Relaxed point defects in CdSe (F-43m)

Each is one defect in a periodic cell, named by the atoms that it adds and removes. Nearby atoms may have rearranged, and its site needn't be the most stable one. Unless it was free, the lattice is the bulk crystal's, which may come from another functional.

Cu in place of one Cd atom (Cd26CuSe27, charge +3), relaxed in r2SCAN:
54
Lattice="9.2015 0 -9.2015 0 9.2015 -9.2015 9.2015 9.2015 0" pbc="T T T"
Se 10.073 10.922 -17.524
Se 16.96 16.802 -16.958
Se 13.756 13.729 -16.875
Cd 15.378 18.334 -15.374
Cd 12.265 15.323 -15.343
Se 7.647 10.707 -13.853
Se 10.728 13.724 -13.858
Se 10.657 7.659 -13.83
Se 13.805 10.766 -13.799
Se 13.802 16.82 -13.804
Se 16.877 13.728 -13.75
Cd 6.141 6.123 -12.261
Cd 12.308 6.233 -12.306
Cd 9.172 9.251 -12.269
Cd 12.223 12.281 -12.224
Cd 9.217 15.24 -12.248
Cd 12.226 18.334 -12.233
Se 10.764 4.797 -10.75
Se 7.632 7.701 -10.77
Se 4.545 10.703 -10.755
Se 7.641 13.712 -10.763
Se 13.831 7.659 -10.656
Se 10.729 10.708 -10.734
Se 13.847 13.733 -10.728
Se 10.631 16.804 -10.66
Se 8.352 1.745 -10.061
Cd 9.203 6.294 -9.201
Cd 12.264 9.25 -9.178
Cd 6.133 9.251 -9.23
Cd 9.198 12.254 -9.204
Cd 6.171 15.245 -9.182
Cd 12.224 15.255 -9.226
Cu 9.171 18.011 -9.23
Cd 6.151 3.166 -9.033
Se 4.565 7.66 -7.75
Se 7.668 10.708 -7.675
Se 13.85 10.702 -7.651
Se 7.645 4.796 -7.647
Se 10.769 7.702 -7.632
Se 10.753 13.715 -7.65
Cd 9.044 3.153 -6.167
Cd 6.182 12.281 -6.177
Cd 9.182 15.248 -6.163
Cd 3.105 3.034 -6.1
Cd 6.091 6.233 -6.102
Cd 9.224 9.251 -6.138
Cd 3.292 8.93 -5.91
Se 4.598 4.625 -4.604
Se 7.742 7.658 -4.58
Se 10.753 10.706 -4.557
Cd 5.915 8.929 -3.286
Cd 6.09 3.027 -3.108
Cd 0.176 3.168 -3.044
Cd 3.041 3.154 -0.152

Cu in place of one Cd atom (Cd26CuSe27, charge +2, atomic moments summing to 0.8 μB), loosely relaxed in r2SCAN:
54
Lattice="9.2015 0 -9.2015 0 9.2015 -9.2015 9.2015 9.2015 0" pbc="T T T"
Se 10.073 10.914 -17.521
Se 16.958 16.795 -16.951
Se 13.756 13.732 -16.878
Cd 15.38 18.334 -15.375
Cd 12.265 15.319 -15.342
Se 7.65 10.711 -13.855
Se 10.726 13.728 -13.858
Se 10.656 7.662 -13.829
Se 13.805 10.765 -13.8
Se 16.878 13.731 -13.75
Se 13.802 16.829 -13.804
Cd 6.141 6.12 -12.262
Cd 12.309 6.229 -12.306
Cd 9.172 9.252 -12.266
Cd 12.223 12.28 -12.224
Cd 9.212 15.235 -12.25
Cd 12.224 18.334 -12.231
Se 10.765 4.803 -10.751
Se 7.632 7.702 -10.77
Se 4.543 10.708 -10.752
Se 7.642 13.713 -10.762
Se 13.83 7.662 -10.655
Se 10.729 10.711 -10.734
Se 13.847 13.736 -10.726
Se 10.634 16.799 -10.665
Se 8.351 1.738 -10.066
Cd 9.203 6.293 -9.201
Cd 6.136 9.252 -9.231
Cd 12.262 9.251 -9.177
Cd 9.198 12.251 -9.204
Cd 6.17 15.241 -9.186
Cd 12.225 15.251 -9.222
Cu 9.169 17.997 -9.231
Cd 6.159 3.166 -9.036
Se 4.567 7.663 -7.752
Se 7.668 10.71 -7.674
Se 13.852 10.707 -7.654
Se 10.752 13.716 -7.651
Se 7.645 4.802 -7.647
Se 10.769 7.703 -7.632
Cd 9.046 3.155 -6.173
Cd 6.181 12.28 -6.177
Cd 9.188 15.242 -6.161
Cd 3.104 3.034 -6.101
Cd 6.091 6.229 -6.101
Cd 9.225 9.253 -6.14
Cd 3.29 8.927 -5.911
Se 4.598 4.626 -4.604
Se 7.742 7.661 -4.581
Se 10.75 10.711 -4.556
Cd 5.917 8.926 -3.284
Cd 6.092 3.027 -3.106
Cd 0.175 3.17 -3.039
Cd 3.033 3.154 -0.149

Cu in place of one Cd atom (Cd63CuSe64, charge -1), relaxed in r2SCAN:
128
Lattice="-12.2687 0 12.2687 0 12.2687 12.2687 -12.2687 12.2687 0" pbc="T T T"
Se -4.602 4.601 4.602
Se -7.668 7.669 4.601
Se -10.739 10.738 4.578
Se -13.805 13.799 4.579
Cd -6.134 6.141 6.135
Cd -9.215 9.221 6.116
Cd -12.271 12.272 6.102
Cd -15.324 15.328 6.118
Se -7.667 4.601 7.668
Se -10.73 7.665 7.664
Se -4.599 7.669 7.669
Se -13.801 10.736 7.663
Se -7.665 10.729 7.666
Se -16.872 13.807 7.666
Se -10.739 13.798 7.662
Se -13.808 16.871 7.666
Cd -9.214 6.122 9.213
Cd -12.271 9.199 9.196
Cd -6.116 9.22 9.215
Cd -15.341 12.27 9.197
Cd -9.197 12.273 9.195
Cd -18.419 15.329 9.215
Cd -12.266 15.344 9.196
Cd -15.321 18.426 9.215
Se -10.737 4.579 10.735
Se -13.801 7.661 10.737
Se -7.665 7.664 10.73
Se -16.876 10.737 10.738
Se -10.734 10.732 10.733
Se -4.577 10.736 10.739
Se -19.957 13.802 10.737
Se -13.804 13.803 10.734
Se -7.663 13.798 10.738
Se -16.869 16.873 10.73
Se -10.737 16.874 10.738
Se -13.796 19.958 10.738
Cu -12.268 0.007 12.27
Cd -12.27 6.105 12.267
Cd -15.342 9.199 12.267
Cd -9.197 9.198 12.27
Cd -18.434 12.273 12.27
Cd -12.269 12.271 12.269
Cd -6.104 12.271 12.269
Cd -21.547 15.266 12.313
Cd -15.34 15.345 12.272
Cd -9.196 15.344 12.267
Cd -18.406 18.403 12.281
Cd -12.267 18.439 12.271
Cd -15.266 21.54 12.313
Se -23.136 13.674 13.672
Se -13.682 23.122 13.68
Se -13.806 4.579 13.798
Se -16.874 7.666 13.808
Se -10.739 7.659 13.799
Se -19.959 10.739 13.802
Se -13.804 10.732 13.805
Se -7.664 10.735 13.8
Se -16.874 13.799 13.801
Se -10.733 13.803 13.805
Se -4.581 13.8 13.801
Se -19.958 16.845 13.784
Se -13.799 16.874 13.801
Se -7.667 16.872 13.808
Se -16.852 19.95 13.786
Se -10.737 19.96 13.801
Cd -15.325 6.123 15.323
Cd -18.42 9.221 15.325
Cd -12.267 9.198 15.341
Cd -21.547 12.321 15.262
Cd -15.341 12.273 15.343
Cd -9.197 12.269 15.341
Cd -24.5 15.265 15.259
Cd -18.42 15.336 15.335
Cd -12.271 15.343 15.343
Cd -6.118 15.328 15.323
Cd -21.474 18.387 15.333
Cd -15.336 18.418 15.337
Cd -9.215 18.426 15.323
Cd -18.39 21.471 15.334
Cd -12.315 21.543 15.269
Cd -15.268 24.494 15.264
Se -19.959 13.782 16.848
Se -23.024 16.844 16.845
Se -13.808 7.664 16.873
Se -16.87 10.729 16.875
Se -10.738 10.735 16.875
Se -13.798 13.796 16.877
Se -7.666 13.807 16.871
Se -16.866 16.861 16.868
Se -10.73 16.872 16.872
Se -19.939 19.932 16.864
Se -13.786 19.951 16.854
Se -16.853 23.015 16.852
Cd -15.319 9.22 18.424
Cd -18.404 12.286 18.403
Cd -12.268 12.269 18.437
Cd -21.473 15.336 18.385
Cd -15.335 15.335 18.42
Cd -9.214 15.328 18.42
Cd -24.525 18.402 18.399
Cd -18.403 18.402 18.402
Cd -12.282 18.403 18.406
Cd -21.469 21.471 18.414
Cd -15.336 21.472 18.39
Cd -18.402 24.53 18.402
Se -19.939 16.86 19.937
Se -16.867 19.934 19.94
Se -13.795 10.734 19.963
Se -16.847 13.779 19.958
Se -10.734 13.799 19.958
Se -13.784 16.844 19.958
Se -23.016 19.948 19.952
Se -19.952 23.016 19.953
Cd -15.261 12.314 21.543
Cd -18.387 15.334 21.469
Cd -12.312 15.263 21.544
Cd -21.466 18.417 21.471
Cd -15.334 18.388 21.471
Cd -24.484 21.538 21.539
Cd -18.416 21.472 21.472
Cd -21.536 24.497 21.54
Se -16.85 16.845 23.021
Se -19.953 19.952 23.021
Se -13.673 13.67 23.132
Se -23.124 23.125 23.126
Cd -15.264 15.262 24.489
Cd -18.401 18.404 24.525
Cd -21.537 21.544 24.495

Cu in place of one Cd atom (Cd63CuSe64, atomic moments summing to 0.8 μB), relaxed in r2SCAN:
128
Lattice="-12.2687 0 12.2687 0 12.2687 12.2687 -12.2687 12.2687 0" pbc="T T T"
Cd -9.251 9.25 0.001
Cd -12.27 9.246 3.022
Cd -15.261 12.265 2.995
Cd -9.2 6.137 3.069
Se -4.599 4.596 4.6
Se -7.667 7.667 4.603
Se -10.732 10.741 4.589
Se -13.785 13.799 4.581
Cd -9.211 3.061 6.148
Cd -12.276 6.142 6.135
Cd -6.134 6.137 6.136
Cd -15.33 9.211 6.127
Cd -9.204 9.217 6.126
Cd -12.262 12.269 6.125
Cd -15.326 15.33 6.122
Se -7.669 4.596 7.671
Se -10.731 7.67 7.665
Se -4.601 7.666 7.668
Se -13.8 10.738 7.668
Se -7.664 10.736 7.667
Se -16.871 13.802 7.668
Se -10.733 13.803 7.665
Se -13.801 16.866 7.663
Cd -15.336 6.138 9.202
Cd -9.205 6.136 9.207
Cd -3.067 6.137 9.202
Cd -18.412 9.212 9.209
Cd -12.267 9.205 9.201
Cd -6.122 9.216 9.206
Cd -15.335 12.271 9.204
Cd -9.199 12.273 9.198
Cd -18.418 15.33 9.214
Cd -12.267 15.339 9.2
Cd -12.262 21.511 9.248
Cd -9.276 -0.002 9.276
Se -10.738 4.595 10.738
Se -13.802 7.67 10.736
Se -7.663 7.67 10.733
Se -16.872 10.739 10.74
Se -10.734 10.736 10.734
Se -4.583 10.74 10.733
Se -13.802 13.803 10.736
Se -7.665 13.802 10.733
Se -16.874 16.866 10.737
Se -10.734 16.868 10.736
Se -13.8 19.93 10.735
Se -19.958 13.798 10.755
Cd -18.403 6.142 12.262
Cd -12.27 6.133 12.269
Cd -6.136 6.14 12.277
Cd -15.337 9.205 12.271
Cd -9.201 9.204 12.267
Cd -18.414 12.269 12.28
Cd -12.269 12.271 12.269
Cd -6.124 12.267 12.259
Cd -21.535 15.298 12.303
Cd -15.338 15.338 12.272
Cd -9.199 15.338 12.267
Cd -12.267 18.409 12.27
Cd -15.284 21.513 12.272
Se -23.128 13.684 13.684
Se -13.653 23.092 13.657
Se -13.8 4.594 13.8
Se -16.873 7.67 13.807
Se -10.736 7.669 13.802
Se -19.952 10.742 13.808
Se -13.804 10.736 13.805
Se -7.667 10.737 13.799
Se -16.872 13.803 13.806
Se -10.736 13.803 13.802
Se -4.579 13.796 13.783
Se -19.958 16.852 13.792
Se -13.802 16.868 13.804
Se -7.662 16.865 13.802
Se -10.734 19.931 13.805
Se -16.846 19.959 13.79
Cd -15.331 6.135 15.333
Cd -9.202 6.137 15.335
Cd -18.413 9.217 15.335
Cd -12.271 9.204 15.338
Cd -6.126 9.211 15.33
Cd -21.53 12.312 15.281
Cd -15.339 12.273 15.341
Cd -9.203 12.27 15.335
Cd -24.505 15.299 15.275
Cd -18.413 15.34 15.337
Cd -12.271 15.338 15.339
Cd -6.119 15.329 15.325
Cd -15.333 18.413 15.334
Se -19.958 13.792 16.849
Se -23.013 16.852 16.849
Se -13.791 19.96 16.847
Se -16.834 23.024 16.834
Se -13.805 7.669 16.874
Se -16.871 10.736 16.875
Se -10.739 10.738 16.872
Se -13.804 13.802 16.874
Se -7.667 13.801 16.87
Se -16.869 16.872 16.868
Se -10.735 16.866 16.876
Se -19.935 19.946 16.87
Cd -12.261 6.138 18.401
Cd -15.331 9.216 18.415
Cd -9.206 9.211 18.411
Cd -18.405 12.287 18.402
Cd -12.278 12.267 18.415
Cd -21.47 15.34 18.395
Cd -15.337 15.34 18.411
Cd -18.403 18.409 18.403
Cd -18.403 24.532 18.404
Se -19.937 16.872 19.938
Se -16.872 19.948 19.936
Se -13.803 10.738 19.953
Se -16.851 13.791 19.954
Se -10.753 13.799 19.958
Se -13.793 16.856 19.954
Se -23.014 19.956 19.957
Se -19.972 23.024 19.973
Cd -15.281 12.309 21.522
Cd -18.395 15.34 21.469
Cd -12.301 15.303 21.527
Cd -21.471 18.413 21.474
Se -16.851 16.854 23.014
Se -19.961 19.962 23.018
Se -13.682 13.685 23.118
Se -23.154 23.092 23.148
Cu -12.276 12.274 24.531
Cd -15.276 15.3 24.504

One interstitial H atom (Cd27HSe27, charge +1), loosely relaxed in r2SCAN:
55
Lattice="9.2015 0 -9.2015 0 9.2015 -9.2015 9.2015 9.2015 0" pbc="T T T"
Se 10.937 10.51 -17.086
Se 13.823 13.824 -16.839
Se 16.836 16.841 -16.842
Se 10.707 7.641 -13.777
Se 7.655 10.689 -13.793
Se 13.825 10.752 -13.774
Se 10.797 13.815 -13.783
Se 16.864 13.807 -13.796
Se 13.796 16.88 -13.782
Cd 6.137 6.147 -12.27
Cd 6.127 12.263 -12.26
Cd 9.224 15.353 -12.254
Cd 9.223 9.202 -12.225
Cd 12.282 12.249 -12.216
Se 10.705 4.618 -10.759
Se 16.835 10.751 -10.767
Se 7.677 13.792 -10.754
Se 7.649 7.678 -10.732
Se 13.802 7.65 -10.738
Se 4.603 10.741 -10.737
Se 10.732 10.733 -10.713
Se 13.796 13.821 -10.733
Se 10.739 16.868 -10.731
Cd 3.054 6.128 -9.184
Cd 9.221 6.188 -9.219
Cd 6.142 9.225 -9.188
Cd 12.273 9.192 -9.209
Cd 15.28 12.246 -9.218
Cd 9.191 12.28 -9.193
H 2.585 9.649 -8.748
Se 7.642 4.612 -7.733
Se 4.599 7.666 -7.67
Se 10.726 7.682 -7.665
Se 7.668 10.737 -7.662
Se 13.774 10.732 -7.669
Se 10.73 13.792 -7.665
Cd 6.122 6.15 -6.153
Cd 12.283 6.195 -6.154
Cd 15.287 9.204 -6.155
Cd 3.06 3.081 -6.124
Cd 9.19 9.214 -6.126
Cd 6.156 12.274 -6.128
Cd 9.204 15.318 -6.138
Cd 3.153 9.117 -5.977
Cd 8.84 3.448 -5.776
Se 4.617 4.591 -4.61
Se 7.677 7.639 -4.609
Se 10.729 10.733 -4.607
Cd 3.055 0.025 -3.072
Cd 3.085 6.127 -3.076
Cd 6.138 9.169 -3.077
Cd 9.201 12.269 -3.092
Cd 3.16 3.23 -0.089
Cd 9.029 9.109 -0.094
Cd 6.143 6.125 -0.021

One interstitial Na atom (Cd64NaSe64, charge +1), relaxed in r2SCAN:
129
Lattice="-12.2687 0 12.2687 0 12.2687 12.2687 -12.2687 12.2687 0" pbc="T T T"
Cd -0.055 0.052 0.048
Cd -3.072 3.069 0.004
Cd -6.092 6.09 0.045
Cd -9.209 9.204 0.126
Cd -3.071 0.006 3.065
Cd -6.132 3.069 3.065
Cd -0.011 3.068 3.066
Cd -9.198 6.129 3.083
Cd -3.072 6.129 3.064
Cd -12.281 9.211 3.085
Cd -6.131 9.198 3.082
Cd -9.212 12.279 3.084
Se -4.603 4.598 4.6
Se -7.67 7.667 4.602
Se -10.738 10.734 4.602
Se -13.805 13.799 4.599
Cd -6.089 0.052 6.082
Cd -9.199 3.088 6.126
Cd -3.071 3.067 6.127
Cd -12.269 6.141 6.137
Cd -6.136 6.135 6.132
Cd -0.052 6.088 6.084
Cd -15.324 9.21 6.128
Cd -9.204 9.204 6.137
Cd -3.087 9.196 6.124
Cd -12.273 12.271 6.134
Cd -6.14 12.268 6.135
Cd -9.211 15.32 6.125
Se -7.67 4.601 7.668
Se -10.737 7.667 7.668
Se -4.604 7.666 7.666
Se -13.804 10.735 7.668
Se -7.669 10.734 7.667
Se -16.869 13.805 7.675
Se -10.737 13.799 7.667
Se -13.808 16.862 7.672
Cd -9.208 0.133 9.198
Cd -12.282 3.09 9.208
Cd -6.131 3.085 9.195
Cd -15.325 6.132 9.208
Cd -9.204 6.14 9.201
Cd -3.086 6.126 9.192
Cd -18.282 9.209 9.2
Cd -12.268 9.204 9.201
Cd -6.14 9.203 9.2
Cd -0.129 9.206 9.203
Cd -15.323 12.279 9.196
Cd -9.203 12.267 9.2
Cd -3.086 12.276 9.204
Cd -12.277 15.321 9.194
Cd -6.13 15.32 9.206
Cd -9.205 18.28 9.196
Se -10.738 4.602 10.735
Se -13.804 7.668 10.736
Se -7.669 7.666 10.735
Se -10.737 10.734 10.735
Se -4.602 10.733 10.733
Se -13.805 13.802 10.739
Se -7.668 13.798 10.734
Se -16.871 16.867 10.738
Se -13.824 19.915 10.75
Se -16.852 10.755 10.755
Se -19.923 13.822 10.753
Se -10.753 16.847 10.75
Cd -9.212 3.086 12.276
Cd -12.273 6.136 12.269
Cd -6.139 6.137 12.264
Cd -15.323 9.198 12.275
Cd -9.204 9.203 12.264
Cd -3.085 9.206 12.273
Cd -18.398 12.282 12.28
Cd -12.268 12.268 12.265
Cd -6.134 12.269 12.267
Cd -15.338 15.338 12.268
Cd -9.196 15.321 12.273
Cd -12.278 18.395 12.276
Se -13.805 4.599 13.8
Se -16.869 7.675 13.805
Se -10.737 7.666 13.8
Se -13.806 10.739 13.802
Se -7.669 10.733 13.799
Se -19.923 10.752 13.823
Se -23 13.805 13.806
Se -16.868 13.806 13.806
Se -10.741 13.803 13.801
Se -4.603 13.801 13.801
Se -19.935 16.867 13.802
Se -13.807 16.866 13.804
Se -7.678 16.864 13.806
Se -16.87 19.929 13.801
Se -10.757 19.918 13.825
Se -13.81 22.994 13.805
Cd -9.212 6.127 15.317
Cd -12.279 9.197 15.317
Cd -6.128 9.208 15.316
Cd -15.338 12.271 15.335
Cd -9.198 12.278 15.316
Cd -18.406 15.339 15.336
Cd -12.27 15.338 15.334
Cd -15.337 18.405 15.335
Se -10.756 10.753 16.845
Se -19.92 19.915 16.845
Se -13.81 7.673 16.861
Se -16.871 10.738 16.867
Se -19.935 13.802 16.867
Se -13.808 13.806 16.864
Se -7.68 13.807 16.863
Se -23 16.863 16.863
Se -16.868 16.866 16.866
Se -10.743 16.87 16.868
Se -13.807 19.932 16.87
Se -16.869 22.995 16.864
Cd -9.202 9.203 18.271
Cd -12.281 12.28 18.391
Cd -15.338 15.339 18.402
Cd -18.396 18.396 18.393
Se -13.825 10.751 19.915
Se -16.871 13.802 19.93
Se -10.76 13.826 19.916
Se -19.921 16.846 19.917
Se -13.808 16.871 19.932
Se -23.031 19.912 19.909
Se -16.854 19.92 19.92
Se -19.917 23.029 19.909
Na -21.472 21.473 21.467
Se -13.811 13.806 22.994
Se -16.869 16.865 22.996
Se -19.917 19.912 23.027
Se -23.033 23.028 23.027

One interstitial Mg atom (Cd27MgSe27, charge +2), relaxed in r2SCAN:
55
Lattice="9.2015 0 -9.2015 0 9.2015 -9.2015 9.2015 9.2015 0" pbc="T T T"
Se 10.773 10.714 -16.876
Se 13.844 13.752 -16.906
Se 16.885 16.824 -16.887
Se 10.751 7.634 -13.814
Se 7.694 10.717 -13.795
Se 13.843 10.685 -13.847
Se 10.801 13.833 -13.77
Se 16.903 13.752 -13.847
Se 13.774 16.81 -13.771
Cd 6.351 6.136 -12.292
Cd 9.241 9.17 -12.29
Cd 12.291 12.067 -12.285
Mg 12.289 15.329 -12.284
Se 10.75 4.576 -10.755
Se 13.81 7.636 -10.754
Se 16.876 10.713 -10.774
Se 13.776 13.83 -10.801
Se 10.793 16.802 -10.791
Se 7.71 7.679 -10.716
Se 4.645 10.739 -10.715
Se 10.727 10.691 -10.726
Se 7.658 13.75 -10.724
Cd 6.205 3.01 -9.165
Cd 9.239 6.113 -9.235
Cd 6.162 9.204 -9.197
Cd 12.292 9.171 -9.235
Cd 9.208 12.246 -9.206
Cd 9.148 0.063 -9.146
Cd 3.082 6.125 -9.021
Se 7.687 4.601 -7.682
Se 4.648 7.673 -7.654
Se 10.718 7.678 -7.707
Se 7.684 10.718 -7.682
Se 13.799 10.714 -7.691
Se 10.726 13.748 -7.659
Cd 12.297 6.137 -6.343
Cd 6.228 0.064 -6.22
Cd 9.175 3.014 -6.194
Cd 9.2 9.203 -6.158
Cd 6.16 12.243 -6.16
Cd 3.094 3.066 -6.13
Cd 0.033 6.122 -6.135
Cd 6.133 6.106 -6.128
Cd 3.073 9.165 -6.127
Se 4.61 4.579 -4.609
Se 7.654 7.674 -4.645
Se 10.718 10.737 -4.644
Cd 3.079 0.184 -3.075
Cd 0.027 3.072 -3.076
Cd 6.132 3.069 -3.089
Cd 3.079 6.117 -3.08
Cd 9.023 6.13 -3.073
Cd 6.126 9.168 -3.072
Cd 3.074 3.074 -0.027
Cd 6.133 6.126 -0.031

One interstitial Zn atom (Cd64Se64Zn, charge +2), relaxed in r2SCAN:
129
Lattice="-12.2687 0 12.2687 0 12.2687 12.2687 -12.2687 12.2687 0" pbc="T T T"
Cd -6.092 6.111 0.046
Cd -0.097 0.121 0.097
Cd -9.216 9.214 0.199
Cd -3.069 0.02 3.068
Cd -6.134 3.096 3.056
Cd -9.202 6.137 3.096
Cd -12.276 9.214 3.098
Cd -6.133 9.205 3.099
Cd -9.208 12.282 3.101
Se -4.601 4.614 4.601
Se -7.673 7.674 4.607
Se -10.738 10.742 4.609
Se -13.804 13.819 4.601
Cd -6.044 0.118 6.043
Cd -9.203 3.111 6.129
Cd -3.056 3.097 6.134
Cd -12.269 6.149 6.136
Cd -6.136 6.147 6.135
Cd -0.046 6.111 6.091
Cd -15.307 9.214 6.128
Cd -9.205 9.21 6.144
Cd -3.1 9.205 6.131
Cd -12.273 12.286 6.132
Cd -6.142 12.274 6.141
Cd -9.207 15.318 6.131
Se -7.67 4.614 7.67
Se -10.738 7.672 7.667
Se -4.607 7.674 7.673
Se -13.797 10.742 7.667
Se -7.669 10.74 7.669
Se -16.862 13.819 7.689
Se -10.734 13.805 7.669
Se -13.786 16.893 7.687
Cd -9.207 0.221 9.205
Cd -12.279 3.113 9.204
Cd -6.13 3.111 9.202
Cd -15.31 6.14 9.203
Cd -3.097 6.136 9.201
Cd -9.203 6.155 9.202
Cd -18.207 9.217 9.19
Cd -12.26 9.211 9.2
Cd -6.145 9.21 9.203
Cd -0.2 9.214 9.214
Cd -15.304 12.282 9.198
Cd -9.202 12.27 9.201
Cd -3.102 12.283 9.206
Cd -12.272 15.318 9.198
Cd -6.132 15.318 9.205
Cd -9.203 18.227 9.2
Se -10.736 4.615 10.736
Se -13.798 7.675 10.733
Se -7.667 7.672 10.738
Se -10.735 10.741 10.735
Se -4.608 10.742 10.738
Se -13.801 13.811 10.743
Se -7.669 13.805 10.734
Se -16.866 16.875 10.749
Se -16.837 10.768 10.763
Se -19.906 13.845 10.771
Se -10.759 16.846 10.76
Se -13.835 19.912 10.769
Cd -15.351 3.099 12.272
Cd -9.205 3.113 12.278
Cd -12.27 6.148 12.269
Cd -6.137 6.149 12.268
Cd -15.307 9.205 12.273
Cd -9.201 9.211 12.259
Cd -3.098 9.214 12.276
Cd -18.391 12.283 12.284
Cd -12.263 12.273 12.262
Cd -6.133 12.286 12.271
Cd -15.336 15.339 12.274
Cd -9.198 15.317 12.272
Cd -12.281 18.391 12.28
Se -13.804 4.615 13.804
Se -16.876 7.695 13.798
Se -10.733 7.675 13.798
Se -13.802 10.749 13.802
Se -7.666 10.742 13.796
Se -19.913 10.767 13.838
Se -22.987 13.821 13.814
Se -16.866 13.808 13.808
Se -10.743 13.811 13.801
Se -4.601 13.819 13.804
Se -19.925 16.877 13.809
Se -13.807 16.867 13.807
Se -7.687 16.893 13.787
Se -16.866 19.934 13.807
Se -10.769 19.912 13.836
Se -13.801 22.998 13.801
Cd -15.337 6.148 15.337
Cd -9.205 6.139 15.309
Cd -12.274 9.205 15.306
Cd -6.129 9.214 15.306
Cd -15.337 12.276 15.336
Cd -9.199 12.282 15.303
Cd -18.399 15.34 15.337
Cd -12.275 15.339 15.335
Cd -15.337 18.402 15.336
Cd -12.273 3.099 15.35
Se -10.762 10.768 16.837
Se -19.906 19.915 16.839
Se -13.797 7.695 16.877
Se -16.871 10.749 16.87
Se -19.93 13.811 16.872
Se -13.809 13.809 16.865
Se -7.689 13.819 16.862
Se -22.987 16.895 16.887
Se -16.866 16.868 16.866
Se -10.75 16.875 16.865
Se -13.807 19.934 16.867
Se -16.874 22.999 16.874
Cd -9.191 9.217 18.208
Cd -12.285 12.283 18.388
Cd -15.338 15.34 18.398
Cd -18.393 18.393 18.391
Se -13.837 10.768 19.912
Se -16.872 13.811 19.93
Se -10.772 13.845 19.905
Se -19.912 16.846 19.912
Se -13.81 16.877 19.925
Se -16.84 19.914 19.905
Se -22.928 20.027 20.015
Se -20.011 22.947 20.012
Zn -21.473 21.52 21.475
Se -20.015 20.027 22.928
Se -22.935 22.945 22.935
Se -13.813 13.821 22.986
Se -16.887 16.895 22.986

One interstitial P atom (Cd27PSe27, charge -3), relaxed in r2SCAN:
55
Lattice="9.2015 0 -9.2015 0 9.2015 -9.2015 9.2015 9.2015 0" pbc="T T T"
Se 13.823 13.823 -17.125
Se 10.733 10.733 -16.857
Se 16.891 16.893 -16.877
Cd 15.273 12.314 -15.204
Cd 12.354 15.25 -15.163
Se 10.727 7.677 -13.769
Se 13.809 10.334 -13.79
Se 7.682 10.73 -13.783
P 13.791 13.72 -13.811
Se 10.376 13.827 -13.769
Se 17.219 13.819 -13.831
Se 13.799 17.208 -13.812
Cd 15.237 15.246 -12.457
Cd 12.331 12.32 -12.391
Cd 6.143 12.268 -12.259
Cd 12.259 6.149 -12.246
Cd 9.185 9.198 -12.222
Se 7.603 7.597 -10.814
Se 10.769 10.75 -10.777
Se 10.734 4.621 -10.695
Se 13.778 7.653 -10.689
Se 4.631 10.737 -10.701
Se 16.88 10.727 -10.743
Se 7.672 13.76 -10.704
Se 10.715 16.893 -10.728
Se 13.788 13.823 -10.485
Cd 9.209 0.034 -9.196
Cd 6.135 3.066 -9.198
Cd 3.032 6.145 -9.175
Cd 9.198 6.211 -9.208
Cd 6.193 9.191 -9.217
Cd 12.214 9.193 -9.188
Cd 9.202 12.208 -9.199
Se 7.669 4.621 -7.714
Se 4.622 7.656 -7.714
Se 13.773 10.739 -7.705
Se 10.731 13.76 -7.696
Se 10.787 7.602 -7.604
Se 7.631 10.749 -7.627
Cd 6.157 0.095 -6.178
Cd 9.135 3.077 -6.163
Cd 6.146 6.148 -6.16
Cd 0.097 6.176 -6.187
Cd 3.052 9.115 -6.177
Cd 9.22 9.202 -6.18
Cd 12.267 12.271 -6.14
Se 4.603 4.605 -4.6
Se 7.676 7.676 -4.64
Se 10.726 10.729 -4.622
Cd 3.051 0.091 -3.025
Cd 0.072 3.071 -3.037
Cd 9.099 6.182 -3.01
Cd 6.163 9.102 -3.011
Cd 3.071 3.069 -0.006
Cd 6.173 6.147 -0.026

One interstitial P atom (Cd27PSe27, charge -1), relaxed in r2SCAN:
55
Lattice="9.2015 0 -9.2015 0 9.2015 -9.2015 9.2015 9.2015 0" pbc="T T T"
Se 13.723 13.448 -17.089
Se 16.84 16.623 -16.864
Se 10.619 10.791 -16.528
Cd 12.358 15.114 -15.528
Cd 12.244 9.167 -15.253
Se 14.106 16.563 -14.142
Se 10.747 7.538 -13.768
Se 7.685 10.677 -13.8
Se 13.835 10.696 -13.803
Se 17.015 13.498 -13.787
Se 10.802 13.857 -13.78
Cd 12.689 18.194 -12.676
Cd 15.486 15.146 -12.36
Cd 9.23 9.141 -12.276
Cd 6.23 12.309 -12.278
Cd 12.306 12.259 -12.303
Cd 15.326 9.191 -12.207
Cd 9.337 15.505 -12.218
P 11.259 16.717 -11.202
Se 4.784 10.597 -10.926
Se 10.739 4.375 -10.751
Se 7.725 7.531 -10.783
Se 10.773 10.691 -10.771
Se 7.776 13.836 -10.792
Se 13.738 13.898 -10.798
Se 13.794 7.556 -10.75
Se 16.546 10.885 -10.614
Cd 2.885 11.691 -9.384
Cd 9.253 5.992 -9.251
Cd 6.222 9.144 -9.27
Cd 3.042 6.344 -9.243
Cd 12.287 9.143 -9.231
Cd 9.257 12.271 -9.238
Cd 6.054 15.141 -9.235
Cd 5.93 3.286 -9.133
Cd 8.724 0.288 -8.736
Se 10.803 13.84 -7.753
Se 10.782 7.538 -7.733
Se 7.75 10.67 -7.734
Se 13.809 10.689 -7.699
Se 7.625 4.651 -7.62
Se 4.63 7.733 -7.645
Cd 6.244 0.006 -6.249
Cd 9.294 9.149 -6.199
Cd 6.157 12.211 -6.212
Cd 12.307 12.31 -6.221
Cd 6.147 6.239 -6.079
Cd 9.233 15.174 -6.073
Cd 9.13 3.236 -5.959
Se 10.938 10.623 -4.774
Se 4.65 4.579 -4.632
Se 7.713 7.73 -4.569
Cd 3.053 5.976 -3.028
Cd 9.316 11.819 -2.992
Se 1.248 0.321 -1.403
